Relaxed structures from a DFT study of the etch step (*N)2SiF2 + HF(g) + H2O(g) → (*N)SiF3 + *NH + H2O(g) (HF breaking the Si-N back bond, with H2O as the proton's relay; once the site has reacted with 1 HF) on amorphous Si3N4 with 4.3 NH2 and 4.3 NH per nm²

They can include metastable forms, forms that only their symmetry keeps from distorting, and reference structures, such as a clean host or a free molecule. Many lattices were held, and may come from another functional. Learned potentials proposed many of the starting structures, and made any amorphous part.

A slab (3 F, 30 H, 45 N, 1 O and 31 Si atoms), relaxed in r2SCAN+rVV10 with the first 39 atoms held:
110
Lattice="10.7284 0 0 0.5929 10.8538 0 0 0 25" pbc="T T F"
H 2.188 4.547 6
H 5.754 2.33 6.18
H 10.494 4.261 6.169
H 3.997 7.335 6.398
H 6.981 8.052 6.418
H 3.483 2.948 6.589
H 6.258 10.457 6.727
H 5.228 4.859 6.786
Si 1.007 4.577 6.898
H 1.956 8.568 7.009
H 10.335 1.802 7.179
N 3.734 6.919 7.282
Si 5.192 1.868 7.478
N 3.711 2.662 7.536
N 8.811 6.255 7.483
H 2.967 10.382 7.474
N 5.474 0.144 7.553
H 8.732 0.884 7.606
H 11.187 8.916 7.608
N 0.959 6.191 7.706
Si 7.428 7.49 7.714
N 8.138 0.096 7.828
Si 4.791 5.75 7.882
Si 2.231 7.385 7.867
N 10.335 8.554 8.019
N 1.193 3.546 8.275
Si 10.277 6.88 8.401
N 3.258 10.443 8.433
Si 10.619 2.415 8.501
N 6.178 6.616 8.522
Si 6.697 0.455 8.707
N 6.376 2.136 8.839
Si 2.889 3.427 8.774
Si 9.291 9.658 8.783
Si 8.696 4.95 8.914
N 7.897 8.588 8.904
N 9.094 3.269 8.985
N 3.942 4.813 9.137
N 2.371 7.853 9.543
Si 2.254 0.789 9.618
N 0.537 1.139 9.554
Si 3.496 9.256 9.629
Si 7.489 3.029 9.838
N 9.808 5.974 9.778
N 7.279 4.742 9.897
N 3.028 2.277 10.028
N 4.992 8.628 10.002
Si 6.651 8.921 10.048
Si 6.454 6.215 10.22
N 7.113 10.533 10.345
N 9.653 10.518 10.314
Si 3.976 5.112 10.817
N 3.429 10.557 10.803
Si 10.529 0.27 10.9
H 0.24 3.699 10.915
Si 1.99 7.097 11.134
N 7.069 7.599 11.105
N 5.052 6.297 11.252
N 7.741 2.414 11.441
N 2.396 5.388 11.419
Si 10.05 5.746 11.44
Si 8.437 10.328 11.517
Si 3.684 2.453 11.619
N 4.678 3.784 11.56
N 10.319 4.046 11.615
Si 4.719 7.957 11.627
N 0.975 9.699 11.623
N 0.399 7.059 11.733
N 3.054 8.038 12.148
N 4.756 1.256 12.208
N 10.506 1.395 12.239
Si 4.384 10.708 12.248
Si 9.357 2.746 12.252
H 5.151 3.978 12.445
Si 10.66 8.569 12.428
N 8.985 8.862 12.378
Si 6.45 1.751 12.539
N 8.781 6.039 12.543
Si 7.949 7.507 12.559
N 5.273 9.292 12.594
N 2.348 2.78 12.743
N 7.389 0.371 12.906
Si 2.209 4.502 12.913
Si 2.148 9.403 12.858
H 8.603 5.311 13.232
N 2.356 0.038 13.31
Si 1.252 1.49 13.253
H 5.828 9.147 13.434
H 7.909 10.673 13.75
N 6.205 2.89 13.791
F 0.982 4.953 13.812
N 9.008 3.288 13.858
F 3.418 4.935 13.881
N 0.884 8.8 13.88
N 7.036 7.647 14.026
H 6.961 3.5 14.067
H 6.348 6.925 14.22
H 9.89 3.518 14.313
H 8.571 2.585 14.445
H 3.566 2.361 14.626
H 5.61 2.624 14.565
H 1.01 8.091 14.59
N 0.676 1.863 14.81
H 3.423 0.89 14.948
H 7.606 7.767 14.856
H 10.631 1.295 15.132
O 3.823 1.709 15.303
H 1.287 2.067 15.592
H 3.053 2.122 16.618
F 2.416 2.392 17.283

A slab (3 F, 30 H, 45 N, 1 O and 31 Si atoms), relaxed in r2SCAN+rVV10 with the first 39 atoms held:
110
Lattice="10.7284 0 0 0.5929 10.8538 0 0 0 25" pbc="T T F"
H 2.188 4.547 6
H 5.754 2.33 6.18
H 10.494 4.261 6.169
H 3.997 7.335 6.398
H 6.981 8.052 6.418
H 3.483 2.948 6.589
H 6.258 10.457 6.727
H 5.228 4.859 6.786
Si 1.007 4.577 6.898
H 1.956 8.568 7.009
H 10.335 1.802 7.179
N 3.734 6.919 7.282
Si 5.192 1.868 7.478
N 3.711 2.662 7.536
N 8.811 6.255 7.483
H 2.967 10.382 7.474
N 5.474 0.144 7.553
H 8.732 0.884 7.606
H 11.187 8.916 7.608
N 0.959 6.191 7.706
Si 7.428 7.49 7.714
N 8.138 0.096 7.828
Si 4.791 5.75 7.882
Si 2.231 7.385 7.867
N 10.335 8.554 8.019
N 1.193 3.546 8.275
Si 10.277 6.88 8.401
N 3.258 10.443 8.433
Si 10.619 2.415 8.501
N 6.178 6.616 8.522
Si 6.697 0.455 8.707
N 6.376 2.136 8.839
Si 2.889 3.427 8.774
Si 9.291 9.658 8.783
Si 8.696 4.95 8.914
N 7.897 8.588 8.904
N 9.094 3.269 8.985
N 3.942 4.813 9.137
N 2.371 7.853 9.543
N 0.538 1.126 9.539
Si 2.256 0.794 9.615
Si 3.5 9.269 9.64
Si 7.498 3.021 9.847
N 9.816 5.976 9.781
N 7.287 4.737 9.904
N 3.009 2.288 10.031
N 4.997 8.626 9.99
Si 6.654 8.921 10.044
Si 6.457 6.204 10.212
N 7.125 10.528 10.342
N 9.663 10.51 10.31
Si 3.988 5.084 10.844
N 3.443 10.578 10.805
Si 10.551 0.242 10.882
H 0.408 3.683 11.136
Si 2.001 7.137 11.113
N 7.063 7.59 11.094
N 5.066 6.279 11.255
N 7.771 2.394 11.448
Si 10.065 5.716 11.438
N 4.726 3.741 11.519
Si 8.448 10.318 11.507
Si 3.725 2.41 11.594
N 10.317 4.026 11.629
N 2.464 5.464 11.553
Si 4.748 7.949 11.608
N 0.985 9.654 11.589
N 0.422 7.026 11.768
N 3.081 8.066 12.1
N 4.808 1.213 12.177
N 10.561 1.361 12.232
Si 9.398 2.701 12.252
Si 4.399 10.686 12.271
H 5.197 3.934 12.404
Si 10.651 8.56 12.417
N 8.98 8.837 12.353
N 8.796 6.027 12.541
Si 7.945 7.489 12.541
Si 6.476 1.715 12.552
N 5.318 9.271 12.576
N 2.45 2.567 12.773
N 7.452 0.358 12.912
Si 2.149 9.352 12.85
H 8.5 5.266 13.143
Si 1.312 1.335 13.247
Si 2.328 5.226 13.261
N 2.97 10.764 13.339
H 5.821 9.12 13.446
H 2.993 2.639 13.647
H 7.953 10.64 13.74
N 6.19 2.806 13.83
N 9.045 3.199 13.876
F 1.068 4.528 13.936
F 3.665 4.656 13.923
N 0.84 8.84 13.871
N 7.034 7.598 14.015
F 2.271 6.559 14.133
H 6.927 3.372 14.218
H 6.326 6.887 14.169
H 9.809 3.732 14.277
H 8.72 2.494 14.525
H 5.406 2.641 14.454
H 0.95 8.145 14.595
H 7.611 7.652 14.847
N 0.963 1.581 14.931
H 0.244 2.253 15.162
H 0.742 0.7 15.386
H 2.704 2.025 15.586
O 3.632 2.348 15.671
H 3.537 3.274 15.916

A slab (3 F, 30 H, 45 N, 1 O and 31 Si atoms), relaxed in r2SCAN+rVV10 with the first 39 atoms held:
110
Lattice="10.7284 0 0 0.5929 10.8538 0 0 0 25" pbc="T T F"
H 2.188 4.547 6
H 5.754 2.33 6.18
H 10.494 4.261 6.169
H 3.997 7.335 6.398
H 6.981 8.052 6.418
H 3.483 2.948 6.589
H 6.258 10.457 6.727
H 5.228 4.859 6.786
Si 1.007 4.577 6.898
H 1.956 8.568 7.009
H 10.335 1.802 7.179
N 3.734 6.919 7.282
Si 5.192 1.868 7.478
N 3.711 2.662 7.536
N 8.811 6.255 7.483
H 2.967 10.382 7.474
N 5.474 0.144 7.553
H 8.732 0.884 7.606
H 11.187 8.916 7.608
N 0.959 6.191 7.706
Si 7.428 7.49 7.714
N 8.138 0.096 7.828
Si 4.791 5.75 7.882
Si 2.231 7.385 7.867
N 10.335 8.554 8.019
N 1.193 3.546 8.275
Si 10.277 6.88 8.401
N 3.258 10.443 8.433
Si 10.619 2.415 8.501
N 6.178 6.616 8.522
Si 6.697 0.455 8.707
N 6.376 2.136 8.839
Si 2.889 3.427 8.774
Si 9.291 9.658 8.783
Si 8.696 4.95 8.914
N 7.897 8.588 8.904
N 9.094 3.269 8.985
N 3.942 4.813 9.137
N 2.371 7.853 9.543
Si 2.254 0.791 9.615
N 0.538 1.144 9.561
Si 3.494 9.255 9.627
Si 7.487 3.029 9.844
N 9.809 5.972 9.78
N 7.28 4.743 9.9
N 3.04 2.274 10.02
N 4.992 8.629 10.003
Si 6.652 8.921 10.05
Si 6.457 6.217 10.22
N 7.115 10.532 10.347
N 9.655 10.524 10.317
Si 3.976 5.115 10.811
N 3.42 10.556 10.799
Si 10.532 0.274 10.91
H 0.237 3.682 10.962
Si 1.988 7.094 11.134
N 7.07 7.6 11.106
N 5.055 6.295 11.255
N 2.399 5.386 11.416
Si 10.044 5.742 11.446
N 7.726 2.413 11.452
N 4.7 3.781 11.543
Si 8.44 10.33 11.517
Si 3.683 2.458 11.613
N 10.297 4.042 11.637
Si 4.717 7.956 11.626
N 0.974 9.697 11.625
N 0.397 7.056 11.736
N 3.054 8.037 12.148
N 4.746 1.252 12.193
Si 4.377 10.704 12.235
N 10.512 1.394 12.256
Si 9.345 2.734 12.275
H 5.167 4.047 12.401
Si 10.661 8.567 12.431
N 8.985 8.865 12.381
Si 6.43 1.734 12.545
N 8.775 6.042 12.55
Si 7.946 7.512 12.565
N 5.273 9.295 12.589
N 2.347 2.793 12.706
N 7.392 0.373 12.91
Si 2.228 4.502 12.917
Si 2.146 9.402 12.859
H 8.589 5.317 13.24
N 2.359 0.036 13.308
Si 1.276 1.512 13.259
H 5.801 9.147 13.446
F 3.463 4.947 13.845
F 1.012 4.962 13.821
H 7.915 10.673 13.753
N 6.135 2.701 13.941
N 8.96 3.232 13.887
N 0.887 8.797 13.882
N 7.033 7.659 14.029
H 5.198 3.006 14.169
H 6.357 6.934 14.246
H 6.83 3.36 14.27
H 8.548 2.493 14.449
H 9.835 3.463 14.359
H 1.016 8.082 14.586
H 3.558 0.366 14.838
N 0.776 1.943 14.825
H 7.588 7.836 14.858
H 4.956 1.053 14.978
H 0.121 1.324 15.285
O 4.242 0.642 15.492
H 1.497 2.245 15.479
H 3.594 1.86 16.16
F 3.14 2.672 16.444

A slab (3 F, 30 H, 45 N, 1 O and 31 Si atoms), relaxed in r2SCAN+rVV10 with the first 39 atoms held:
110
Lattice="10.7284 0 0 0.5929 10.8538 0 0 0 25" pbc="T T F"
H 2.188 4.547 6
H 5.754 2.33 6.18
H 10.494 4.261 6.169
H 3.997 7.335 6.398
H 6.981 8.052 6.418
H 3.483 2.948 6.589
H 6.258 10.457 6.727
H 5.228 4.859 6.786
Si 1.007 4.577 6.898
H 1.956 8.568 7.009
H 10.335 1.802 7.179
N 3.734 6.919 7.282
Si 5.192 1.868 7.478
N 3.711 2.662 7.536
N 8.811 6.255 7.483
H 2.967 10.382 7.474
N 5.474 0.144 7.553
H 8.732 0.884 7.606
H 11.187 8.916 7.608
N 0.959 6.191 7.706
Si 7.428 7.49 7.714
N 8.138 0.096 7.828
Si 4.791 5.75 7.882
Si 2.231 7.385 7.867
N 10.335 8.554 8.019
N 1.193 3.546 8.275
Si 10.277 6.88 8.401
N 3.258 10.443 8.433
Si 10.619 2.415 8.501
N 6.178 6.616 8.522
Si 6.697 0.455 8.707
N 6.376 2.136 8.839
Si 2.889 3.427 8.774
Si 9.291 9.658 8.783
Si 8.696 4.95 8.914
N 7.897 8.588 8.904
N 9.094 3.269 8.985
N 3.942 4.813 9.137
N 2.371 7.853 9.543
Si 2.253 0.789 9.618
N 0.536 1.138 9.553
Si 3.496 9.256 9.628
Si 7.488 3.03 9.839
N 9.808 5.975 9.778
N 7.28 4.743 9.898
N 3.028 2.277 10.028
N 4.992 8.628 10.001
Si 6.651 8.921 10.048
Si 6.454 6.216 10.22
N 7.113 10.533 10.345
N 9.653 10.518 10.315
Si 3.976 5.111 10.817
N 3.427 10.557 10.802
Si 10.529 0.27 10.899
H 0.24 3.699 10.916
Si 1.99 7.096 11.133
N 7.069 7.599 11.106
N 5.052 6.297 11.252
N 7.739 2.415 11.442
N 2.396 5.387 11.419
Si 10.051 5.747 11.441
Si 8.436 10.327 11.517
Si 3.683 2.453 11.619
N 4.679 3.783 11.56
N 10.319 4.047 11.616
Si 4.719 7.956 11.625
N 0.975 9.7 11.624
N 0.4 7.06 11.733
N 3.055 8.038 12.147
N 4.755 1.256 12.205
N 10.505 1.396 12.237
Si 4.386 10.708 12.245
Si 9.357 2.747 12.253
H 5.148 3.978 12.447
Si 10.662 8.57 12.429
N 8.986 8.863 12.379
Si 6.448 1.75 12.539
N 8.782 6.04 12.545
Si 7.95 7.508 12.56
N 5.272 9.291 12.593
N 2.346 2.78 12.742
N 7.385 0.369 12.905
Si 2.21 4.502 12.913
Si 2.15 9.404 12.857
H 8.607 5.313 13.236
N 2.359 0.039 13.308
Si 1.251 1.49 13.251
H 5.83 9.145 13.431
N 6.201 2.885 13.795
F 0.984 4.951 13.815
H 7.913 10.674 13.751
N 9.008 3.285 13.86
F 3.419 4.935 13.88
N 0.887 8.8 13.879
N 7.037 7.652 14.026
H 6.955 3.498 14.072
H 6.362 6.921 14.23
H 9.892 3.502 14.318
H 8.562 2.585 14.443
H 5.615 2.608 14.572
H 1.014 8.088 14.586
H 3.571 2.347 14.654
N 0.668 1.852 14.808
H 3.41 0.863 14.905
H 7.602 7.802 14.854
H 10.614 1.284 15.11
O 3.819 1.661 15.299
H 1.278 2.018 15.601
H 3.039 2 16.623
F 2.392 2.224 17.298

A slab (3 F, 30 H, 45 N, 1 O and 31 Si atoms), relaxed in r2SCAN+rVV10 with the first 39 atoms held:
110
Lattice="10.7284 0 0 0.5929 10.8538 0 0 0 25" pbc="T T F"
H 2.188 4.547 6
H 5.754 2.33 6.18
H 10.494 4.261 6.169
H 3.997 7.335 6.398
H 6.981 8.052 6.418
H 3.483 2.948 6.589
H 6.258 10.457 6.727
H 5.228 4.859 6.786
Si 1.007 4.577 6.898
H 1.956 8.568 7.009
H 10.335 1.802 7.179
N 3.734 6.919 7.282
Si 5.192 1.868 7.478
N 3.711 2.662 7.536
N 8.811 6.255 7.483
H 2.967 10.382 7.474
N 5.474 0.144 7.553
H 8.732 0.884 7.606
H 11.187 8.916 7.608
N 0.959 6.191 7.706
Si 7.428 7.49 7.714
N 8.138 0.096 7.828
Si 4.791 5.75 7.882
Si 2.231 7.385 7.867
N 10.335 8.554 8.019
N 1.193 3.546 8.275
Si 10.277 6.88 8.401
N 3.258 10.443 8.433
Si 10.619 2.415 8.501
N 6.178 6.616 8.522
Si 6.697 0.455 8.707
N 6.376 2.136 8.839
Si 2.889 3.427 8.774
Si 9.291 9.658 8.783
Si 8.696 4.95 8.914
N 7.897 8.588 8.904
N 9.094 3.269 8.985
N 3.942 4.813 9.137
N 2.371 7.853 9.543
Si 2.254 0.79 9.618
N 0.537 1.139 9.554
Si 3.495 9.256 9.629
Si 7.488 3.029 9.839
N 9.808 5.975 9.778
N 7.28 4.743 9.898
N 3.029 2.277 10.028
N 4.992 8.628 10.002
Si 6.651 8.921 10.048
Si 6.454 6.215 10.219
N 7.113 10.533 10.345
N 9.652 10.519 10.315
Si 3.976 5.111 10.817
N 3.427 10.557 10.802
Si 10.529 0.27 10.899
H 0.239 3.7 10.913
Si 1.99 7.096 11.133
N 7.068 7.6 11.106
N 5.051 6.297 11.251
N 7.74 2.414 11.442
N 2.396 5.387 11.419
Si 10.051 5.747 11.441
Si 8.437 10.327 11.517
Si 3.684 2.453 11.619
N 4.679 3.784 11.561
N 10.32 4.047 11.616
Si 4.719 7.956 11.626
N 0.975 9.7 11.623
N 0.4 7.06 11.733
N 3.055 8.038 12.147
N 4.755 1.256 12.207
N 10.505 1.396 12.238
Si 4.384 10.708 12.247
Si 9.357 2.747 12.253
H 5.151 3.978 12.446
Si 10.662 8.569 12.428
N 8.986 8.862 12.378
Si 6.449 1.75 12.54
N 8.784 6.041 12.547
Si 7.949 7.508 12.559
N 5.272 9.291 12.595
N 2.348 2.78 12.743
N 7.386 0.368 12.906
Si 2.21 4.502 12.913
Si 2.149 9.403 12.856
H 8.602 5.311 13.232
N 2.357 0.038 13.309
Si 1.252 1.489 13.252
H 5.834 9.148 13.429
N 6.203 2.886 13.795
F 0.983 4.95 13.814
H 7.916 10.673 13.752
N 9.008 3.288 13.858
F 3.419 4.938 13.879
N 0.886 8.799 13.878
N 7.033 7.648 14.025
H 6.96 3.495 14.072
H 6.337 6.933 14.21
H 9.89 3.52 14.314
H 8.573 2.585 14.447
H 3.563 2.362 14.63
H 5.613 2.614 14.571
H 1.015 8.081 14.579
N 0.67 1.858 14.808
H 3.421 0.887 14.94
H 7.602 7.756 14.857
H 10.625 1.284 15.121
O 3.816 1.705 15.303
H 1.28 2.047 15.596
H 3.039 2.093 16.623
F 2.398 2.336 17.294

A slab (3 F, 30 H, 45 N, 1 O and 31 Si atoms), relaxed in r2SCAN+rVV10 with the first 39 atoms held:
110
Lattice="10.7284 0 0 0.5929 10.8538 0 0 0 25" pbc="T T F"
H 2.188 4.547 6
H 5.754 2.33 6.18
H 10.494 4.261 6.169
H 3.997 7.335 6.398
H 6.981 8.052 6.418
H 3.483 2.948 6.589
H 6.258 10.457 6.727
H 5.228 4.859 6.786
Si 1.007 4.577 6.898
H 1.956 8.568 7.009
H 10.335 1.802 7.179
N 3.734 6.919 7.282
Si 5.192 1.868 7.478
N 3.711 2.662 7.536
N 8.811 6.255 7.483
H 2.967 10.382 7.474
N 5.474 0.144 7.553
H 8.732 0.884 7.606
H 11.187 8.916 7.608
N 0.959 6.191 7.706
Si 7.428 7.49 7.714
N 8.138 0.096 7.828
Si 4.791 5.75 7.882
Si 2.231 7.385 7.867
N 10.335 8.554 8.019
N 1.193 3.546 8.275
Si 10.277 6.88 8.401
N 3.258 10.443 8.433
Si 10.619 2.415 8.501
N 6.178 6.616 8.522
Si 6.697 0.455 8.707
N 6.376 2.136 8.839
Si 2.889 3.427 8.774
Si 9.291 9.658 8.783
Si 8.696 4.95 8.914
N 7.897 8.588 8.904
N 9.094 3.269 8.985
N 3.942 4.813 9.137
N 2.371 7.853 9.543
Si 2.254 0.79 9.618
N 0.536 1.138 9.553
Si 3.496 9.256 9.628
Si 7.488 3.029 9.839
N 9.808 5.975 9.778
N 7.28 4.743 9.898
N 3.029 2.277 10.028
N 4.993 8.628 10.001
Si 6.651 8.921 10.048
Si 6.454 6.215 10.219
N 7.113 10.532 10.345
N 9.652 10.518 10.315
Si 3.976 5.111 10.817
N 3.428 10.557 10.802
Si 10.529 0.27 10.899
H 0.239 3.7 10.913
Si 1.99 7.097 11.134
N 7.069 7.599 11.106
N 5.052 6.297 11.251
N 7.74 2.415 11.442
N 2.396 5.388 11.419
Si 10.052 5.746 11.441
Si 8.436 10.327 11.517
Si 3.684 2.453 11.62
N 4.679 3.784 11.561
N 10.32 4.046 11.614
Si 4.719 7.956 11.625
N 0.975 9.699 11.623
N 0.4 7.06 11.734
N 3.055 8.038 12.147
N 4.756 1.256 12.205
N 10.505 1.396 12.237
Si 4.386 10.708 12.245
Si 9.358 2.747 12.252
H 5.149 3.978 12.447
Si 10.661 8.569 12.43
N 8.985 8.862 12.381
Si 6.449 1.75 12.539
N 8.784 6.04 12.546
Si 7.949 7.507 12.56
N 5.273 9.291 12.593
N 2.347 2.78 12.741
N 7.387 0.369 12.906
Si 2.21 4.502 12.913
Si 2.149 9.403 12.857
H 8.604 5.311 13.233
N 2.359 0.038 13.308
Si 1.252 1.49 13.251
H 5.829 9.145 13.432
H 7.908 10.671 13.749
N 6.202 2.884 13.796
F 0.982 4.951 13.812
N 9.009 3.285 13.858
F 3.418 4.938 13.881
N 0.887 8.801 13.88
N 7.032 7.642 14.025
H 6.957 3.496 14.072
H 6.344 6.919 14.21
H 9.891 3.512 14.316
H 8.57 2.582 14.443
H 5.62 2.605 14.574
H 1.014 8.09 14.588
H 3.586 2.336 14.668
N 0.67 1.853 14.808
H 3.41 0.85 14.903
H 7.599 7.758 14.857
H 10.622 1.28 15.113
O 3.825 1.642 15.307
H 1.282 2.023 15.598
H 3.036 1.968 16.631
F 2.388 2.188 17.305

A slab (3 F, 28 H, 45 N and 31 Si atoms), relaxed in r2SCAN+rVV10 with the first 39 atoms held:
107
Lattice="10.7284 0 0 0.5929 10.8538 0 0 0 25" pbc="T T F"
H 2.188 4.547 6
H 5.754 2.33 6.18
H 10.494 4.261 6.169
H 3.997 7.335 6.398
H 6.981 8.052 6.418
H 3.483 2.948 6.589
H 6.258 10.457 6.727
H 5.228 4.859 6.786
Si 1.007 4.577 6.898
H 1.956 8.568 7.009
H 10.335 1.802 7.179
N 3.734 6.919 7.282
Si 5.192 1.868 7.478
N 3.711 2.662 7.536
N 8.811 6.255 7.483
H 2.967 10.382 7.474
N 5.474 0.144 7.553
H 8.732 0.884 7.606
H 11.187 8.916 7.608
N 0.959 6.191 7.706
Si 7.428 7.49 7.714
N 8.138 0.096 7.828
Si 4.791 5.75 7.882
Si 2.231 7.385 7.867
N 10.335 8.554 8.019
N 1.193 3.546 8.275
Si 10.277 6.88 8.401
N 3.258 10.443 8.433
Si 10.619 2.415 8.501
N 6.178 6.616 8.522
Si 6.697 0.455 8.707
N 6.376 2.136 8.839
Si 2.889 3.427 8.774
Si 9.291 9.658 8.783
Si 8.696 4.95 8.914
N 7.897 8.588 8.904
N 9.094 3.269 8.985
N 3.942 4.813 9.137
N 2.371 7.853 9.543
N 0.535 1.123 9.54
Si 2.253 0.794 9.615
Si 3.501 9.269 9.642
Si 7.498 3.021 9.842
N 9.813 5.977 9.782
N 7.284 4.735 9.9
N 3.005 2.289 10.034
N 4.998 8.624 9.988
Si 6.655 8.921 10.045
Si 6.462 6.204 10.212
N 7.122 10.53 10.344
N 9.661 10.5 10.31
Si 3.988 5.089 10.844
N 3.445 10.581 10.805
Si 10.545 0.236 10.882
Si 2.001 7.147 11.11
N 7.069 7.591 11.094
H 0.423 3.67 11.153
N 5.075 6.276 11.257
N 7.762 2.392 11.442
Si 10.07 5.708 11.438
N 4.699 3.738 11.531
Si 8.446 10.316 11.509
Si 3.698 2.408 11.61
N 10.317 4.016 11.618
N 2.478 5.485 11.566
Si 4.752 7.948 11.606
N 0.988 9.653 11.597
N 0.426 7.022 11.767
N 3.085 8.075 12.092
N 4.794 1.222 12.204
N 10.53 1.345 12.229
Si 9.388 2.704 12.251
Si 4.393 10.682 12.276
H 5.195 3.941 12.395
Si 10.652 8.555 12.418
N 8.981 8.839 12.357
Si 6.469 1.716 12.537
N 8.791 6.017 12.532
Si 7.952 7.483 12.541
N 5.321 9.271 12.574
N 2.395 2.539 12.761
N 7.435 0.357 12.911
Si 2.15 9.347 12.863
H 8.604 5.292 13.22
Si 1.263 1.311 13.256
Si 2.345 5.297 13.278
H 5.843 9.122 13.433
N 2.974 10.759 13.351
H 2.875 2.734 13.642
H 7.931 10.638 13.738
N 6.232 2.828 13.815
N 9.042 3.192 13.878
F 3.611 4.577 13.944
F 1.029 4.676 13.887
N 0.841 8.818 13.871
N 7.046 7.605 14.019
H 6.947 3.468 14.125
F 2.422 6.612 14.171
H 6.335 6.899 14.183
H 9.908 3.464 14.338
H 5.408 2.81 14.393
H 8.594 2.49 14.456
H 0.947 8.13 14.602
H 7.629 7.66 14.847
N 0.739 1.622 14.863
H 10.54 1.273 15.067
H 1.369 1.258 15.567
